Relaxed structures: Fm-3m PbS(100) on Fm-3m AgBr(100)

1 cell of PbS(100) on 1 of AgBr(100), with [01-1] along [011]; the film is strained by −3.4% and −3.4% in the plane and +1.1% along its normal. The learned potential PET-MAD placed the film on the substrate, for up to three pairs of terminations. DFT then relaxed up to 6 Å on each side of the interface, with the rest of the substrate held and the rest of the film rigid, and the same atoms of each slab alone.

The interface (8 Ag, 8 Br, 8 Pb and 8 S atoms), relaxed in r2SCAN+rVV10:
32
Lattice="4.0586 0 0 0 4.0586 0 0 0 57.6" pbc="T T F"
Br 4.055 0.018 6.685
Ag 2.028 2.046 6.984
Ag 0.006 0.01 9.543
Br 2.035 2.041 9.758
Br 0 0 12.576
Ag 2.029 2.029 12.576
Ag 0 0 15.446
Br 2.029 2.029 15.446
Br 0 0 18.316
Ag 2.029 2.029 18.316
Ag 0 0 21.186
Br 2.029 2.029 21.186
Ag 2.046 1.956 24.004
Br 0.015 3.994 24.096
Br 2.044 1.969 26.811
Ag 0.015 3.997 27.214
Pb 2.042 1.973 29.921
S 0.013 4.002 29.854
S 2.042 1.976 32.849
Pb 0.012 4.005 32.85
Pb 2.041 1.978 35.853
S 0.012 4.007 35.853
S 2.041 1.978 38.858
Pb 0.012 4.007 38.858
Pb 2.041 1.978 41.863
S 0.012 4.007 41.863
S 2.041 1.978 44.868
Pb 0.012 4.007 44.868
Pb 2.045 1.979 47.979
S 0.017 4.008 48.058
S 2.045 1.977 50.782
Pb 0.015 4.002 50.89

The strained slab of Fm-3m PbS(100) alone (8 Pb and 8 S atoms), relaxed in r2SCAN+rVV10:
16
Lattice="4.0586 0 0 0 4.0586 0 0 0 34.56" pbc="T T F"
Pb 2.045 1.981 6.766
S 0.015 4.011 6.91
S 2.044 1.982 9.577
Pb 0.014 4.011 9.694
Pb 2.039 1.984 12.773
S 0.01 4.013 12.773
S 2.039 1.984 15.778
Pb 0.01 4.013 15.778
Pb 2.039 1.984 18.784
S 0.01 4.013 18.784
S 2.039 1.984 21.789
Pb 0.01 4.013 21.789
Pb 2.043 1.984 24.9
S 0.015 4.013 24.978
S 2.043 1.982 27.703
Pb 0.013 4.008 27.811
